Relaxed structures: Sr5Cu3

In Sr5Cu3, one Cu atom in 12 (site 3 of 3) was replaced by Ag or Au. All runs used one cell of 32 atoms, in which the atoms and the lattice relaxed.

Sr5Cu3 (Fmmm), relaxed in r2SCAN+D4 (our DFT code):
{"group": "Fmmm", "cell": {"a": 11.468, "b": 11.47, "c": 15.891}, "sites": [["Cu", "8f", 0.25, 0.25, 0.25], ["Cu", "8g", 0.1056, 0, 0.5], ["Cu", "8h", 0, 0.1057, 0], ["Sr", "8e", 0.25, 0.25, 0], ["Sr", "16m", 0, 0.1739, 0.3571], ["Sr", "16n", 0.1738, 0, 0.1429]]}

Ag substituting for Cu (site 3 of 3) in Sr5Cu3 (Fmmm), 1 in 12, relaxed in r2SCAN (our DFT code):
{"group": "Amm2", "cell": {"a": 11.526, "b": 15.98, "c": 11.565}, "sites": [["Ag", "2b", 0.5, 0, 0.8611], ["Cu", "2a", 0, 0, 0.1458], ["Cu", "2a", 0, 0, 0.3554], ["Cu", "2b", 0.5, 0, 0.6343], ["Cu", "4c", 0.1051, 0, 0.7502], ["Cu", "4c", 0.3947, 0, 0.2501], ["Cu", "8f", 0.2491, 0.2499, 0.5001], ["Sr", "4c", 0.247, 0, 0.0023], ["Sr", "4c", 0.2497, 0, 0.4988], ["Sr", "4d", 0, 0.1424, 0.5764], ["Sr", "4d", 0, 0.1433, 0.9236], ["Sr", "4e", 0.5, 0.1428, 0.4234], ["Sr", "4e", 0.5, 0.1437, 0.0784], ["Sr", "8f", 0.1731, 0.1426, 0.2507], ["Sr", "8f", 0.3243, 0.1433, 0.7485]]}

Ag substituting for Cu (site 3 of 3) in Sr5Cu3 (Fmmm), 1 in 12, relaxed in PBEsol (our DFT code):
{"group": "Amm2", "cell": {"a": 11.338, "b": 15.679, "c": 11.35}, "sites": [["Ag", "2b", 0.5, 0, 0.8629], ["Cu", "2a", 0, 0, 0.1432], ["Cu", "2a", 0, 0, 0.358], ["Cu", "2b", 0.5, 0, 0.6324], ["Cu", "4c", 0.1077, 0, 0.7502], ["Cu", "4c", 0.3921, 0, 0.2502], ["Cu", "8f", 0.2491, 0.2499, 0.5], ["Sr", "4c", 0.2471, 0, 0.0021], ["Sr", "4c", 0.2498, 0, 0.4989], ["Sr", "4d", 0, 0.1423, 0.5766], ["Sr", "4d", 0, 0.1432, 0.9233], ["Sr", "4e", 0.5, 0.1429, 0.4231], ["Sr", "4e", 0.5, 0.1437, 0.079], ["Sr", "8f", 0.1728, 0.1427, 0.2507], ["Sr", "8f", 0.3247, 0.1434, 0.7485]]}

Ag substituting for Cu (site 3 of 3) in Sr5Cu3 (Fmmm), 1 in 12, relaxed in BEEF-vdW (VASP):
{"group": "Amm2", "cell": {"a": 11.694, "b": 16.113, "c": 11.712}, "sites": [["Ag", "2b", 0.5, 0, 0.8666], ["Cu", "2a", 0, 0, 0.1397], ["Cu", "2a", 0, 0, 0.3615], ["Cu", "2b", 0.5, 0, 0.6287], ["Cu", "4c", 0.1112, 0, 0.7503], ["Cu", "4c", 0.3886, 0, 0.2502], ["Cu", "8f", 0.2493, 0.2499, 0], ["Sr", "4c", 0.2469, 0, 0.0021], ["Sr", "4c", 0.25, 0, 0.4989], ["Sr", "4d", 0, 0.1425, 0.5786], ["Sr", "4d", 0, 0.1438, 0.9213], ["Sr", "4e", 0.5, 0.1433, 0.4211], ["Sr", "4e", 0.5, 0.1442, 0.0813], ["Sr", "8f", 0.1708, 0.1429, 0.2507], ["Sr", "8f", 0.3266, 0.1438, 0.7483]]}

Ag substituting for Cu (site 3 of 3) in Sr5Cu3 (Fmmm), 1 in 12, relaxed in r2SCAN+D4 (our DFT code):
{"group": "Amm2", "cell": {"a": 11.484, "b": 15.925, "c": 11.524}, "sites": [["Ag", "2b", 0.5, 0, 0.8614], ["Cu", "2a", 0, 0, 0.1455], ["Cu", "2a", 0, 0, 0.3557], ["Cu", "2b", 0.5, 0, 0.6341], ["Cu", "4c", 0.1055, 0, 0.7503], ["Cu", "4c", 0.3943, 0, 0.25], ["Cu", "8f", 0.2492, 0.2499, 0.5], ["Sr", "4c", 0.2469, 0, 0.0024], ["Sr", "4c", 0.2497, 0, 0.4987], ["Sr", "4d", 0, 0.1425, 0.5764], ["Sr", "4d", 0, 0.1436, 0.9237], ["Sr", "4e", 0.5, 0.1429, 0.4234], ["Sr", "4e", 0.5, 0.1439, 0.0784], ["Sr", "8f", 0.1731, 0.1429, 0.2506], ["Sr", "8f", 0.3243, 0.1434, 0.7485]]}

Ag substituting for Cu (site 3 of 3) in Sr5Cu3 (Fmmm), 1 in 12, relaxed in HSE06 (our DFT code):
{"group": "Amm2", "cell": {"a": 11.738, "b": 16.189, "c": 11.739}, "sites": [["Ag", "2b", 0.5, 0, 0.8632], ["Cu", "2a", 0, 0, 0.1426], ["Cu", "2a", 0, 0, 0.3583], ["Cu", "2b", 0.5, 0, 0.6329], ["Cu", "4c", 0.1079, 0, 0.7502], ["Cu", "4c", 0.3918, 0, 0.2502], ["Cu", "8f", 0.2492, 0.2498, 0.5], ["Sr", "4c", 0.2477, 0, 0.0016], ["Sr", "4c", 0.25, 0, 0.4991], ["Sr", "4d", 0, 0.1422, 0.5779], ["Sr", "4d", 0, 0.1433, 0.9221], ["Sr", "4e", 0.5, 0.1429, 0.4219], ["Sr", "4e", 0.5, 0.1435, 0.0796], ["Sr", "8f", 0.1714, 0.1427, 0.2505], ["Sr", "8f", 0.3264, 0.1435, 0.7488]]}

Au substituting for Cu (site 3 of 3) in Sr5Cu3 (Fmmm), 1 in 12, relaxed in r2SCAN (our DFT code):
{"group": "Amm2", "cell": {"a": 11.516, "b": 15.936, "c": 11.542}, "sites": [["Au", "2b", 0.5, 0, 0.8638], ["Cu", "2a", 0, 0, 0.1452], ["Cu", "2a", 0, 0, 0.3552], ["Cu", "2b", 0.5, 0, 0.6368], ["Cu", "4c", 0.1052, 0, 0.7497], ["Cu", "4c", 0.3946, 0, 0.2505], ["Cu", "8f", 0.2495, 0.25, 0.9999], ["Sr", "4c", 0.2492, 0, 0.0011], ["Sr", "4c", 0.2495, 0, 0.4988], ["Sr", "4d", 0, 0.1427, 0.5764], ["Sr", "4d", 0, 0.1428, 0.9236], ["Sr", "4e", 0.5, 0.1424, 0.0763], ["Sr", "4e", 0.5, 0.1427, 0.4235], ["Sr", "8f", 0.1734, 0.143, 0.2501], ["Sr", "8f", 0.326, 0.1423, 0.7498]]}

Au substituting for Cu (site 3 of 3) in Sr5Cu3 (Fmmm), 1 in 12, relaxed in PBEsol (our DFT code):
{"group": "Amm2", "cell": {"a": 11.329, "b": 15.639, "c": 11.336}, "sites": [["Au", "2b", 0.5, 0, 0.8649], ["Cu", "2a", 0, 0, 0.1428], ["Cu", "2a", 0, 0, 0.3578], ["Cu", "2b", 0.5, 0, 0.634], ["Cu", "4c", 0.1077, 0, 0.7498], ["Cu", "4c", 0.392, 0, 0.2506], ["Cu", "8f", 0.2494, 0.2498, 0.5], ["Sr", "4c", 0.249, 0, 0.0011], ["Sr", "4c", 0.2496, 0, 0.499], ["Sr", "4d", 0, 0.1426, 0.5768], ["Sr", "4d", 0, 0.1428, 0.9234], ["Sr", "4e", 0.5, 0.1425, 0.077], ["Sr", "4e", 0.5, 0.1427, 0.423], ["Sr", "8f", 0.173, 0.1429, 0.2502], ["Sr", "8f", 0.3261, 0.1425, 0.7496]]}

Au substituting for Cu (site 3 of 3) in Sr5Cu3 (Fmmm), 1 in 12, relaxed in BEEF-vdW (VASP):
{"group": "Amm2", "cell": {"a": 11.683, "b": 16.064, "c": 11.701}, "sites": [["Au", "2b", 0.5, 0, 0.8696], ["Cu", "2a", 0, 0, 0.1394], ["Cu", "2a", 0, 0, 0.3611], ["Cu", "2b", 0.5, 0, 0.6298], ["Cu", "4c", 0.1111, 0, 0.7497], ["Cu", "4c", 0.3885, 0, 0.2505], ["Cu", "8f", 0.2497, 0.2498, 0.9999], ["Sr", "4c", 0.2488, 0, 0.0015], ["Sr", "4c", 0.2494, 0, 0.4986], ["Sr", "4d", 0, 0.143, 0.5786], ["Sr", "4d", 0, 0.1431, 0.9213], ["Sr", "4e", 0.5, 0.1431, 0.4212], ["Sr", "4e", 0.5, 0.1433, 0.0797], ["Sr", "8f", 0.1712, 0.1435, 0.2502], ["Sr", "8f", 0.3282, 0.1424, 0.7494]]}

Au substituting for Cu (site 3 of 3) in Sr5Cu3 (Fmmm), 1 in 12, relaxed in r2SCAN+D4 (our DFT code):
{"group": "Amm2", "cell": {"a": 11.476, "b": 15.88, "c": 11.503}, "sites": [["Au", "2b", 0.5, 0, 0.8641], ["Cu", "2a", 0, 0, 0.145], ["Cu", "2a", 0, 0, 0.3554], ["Cu", "2b", 0.5, 0, 0.6361], ["Cu", "4c", 0.1055, 0, 0.7498], ["Cu", "4c", 0.3943, 0, 0.2506], ["Cu", "8f", 0.2496, 0.25, 0.9999], ["Sr", "4c", 0.249, 0, 0.0013], ["Sr", "4c", 0.2495, 0, 0.4986], ["Sr", "4d", 0, 0.1427, 0.5763], ["Sr", "4d", 0, 0.143, 0.9237], ["Sr", "4e", 0.5, 0.1425, 0.0763], ["Sr", "4e", 0.5, 0.1429, 0.4235], ["Sr", "8f", 0.1735, 0.1432, 0.2501], ["Sr", "8f", 0.3259, 0.1423, 0.7498]]}

Au substituting for Cu (site 3 of 3) in Sr5Cu3 (Fmmm), 1 in 12, relaxed in HSE06 (our DFT code):
{"group": "Amm2", "cell": {"a": 11.733, "b": 16.124, "c": 11.718}, "sites": [["Au", "2b", 0.5, 0, 0.8659], ["Cu", "2a", 0, 0, 0.1421], ["Cu", "2a", 0, 0, 0.3581], ["Cu", "2b", 0.5, 0, 0.6359], ["Cu", "4c", 0.1079, 0, 0.7496], ["Cu", "4c", 0.3917, 0, 0.2509], ["Cu", "8f", 0.2496, 0.25, 0.4998], ["Sr", "4c", 0.2498, 0, 0.4989], ["Sr", "4c", 0.25, 0, 0.0004], ["Sr", "4d", 0, 0.1426, 0.5779], ["Sr", "4d", 0, 0.1426, 0.9221], ["Sr", "4e", 0.5, 0.1417, 0.0772], ["Sr", "4e", 0.5, 0.1429, 0.4219], ["Sr", "8f", 0.1718, 0.1432, 0.2499], ["Sr", "8f", 0.3284, 0.1419, 0.7503]]}
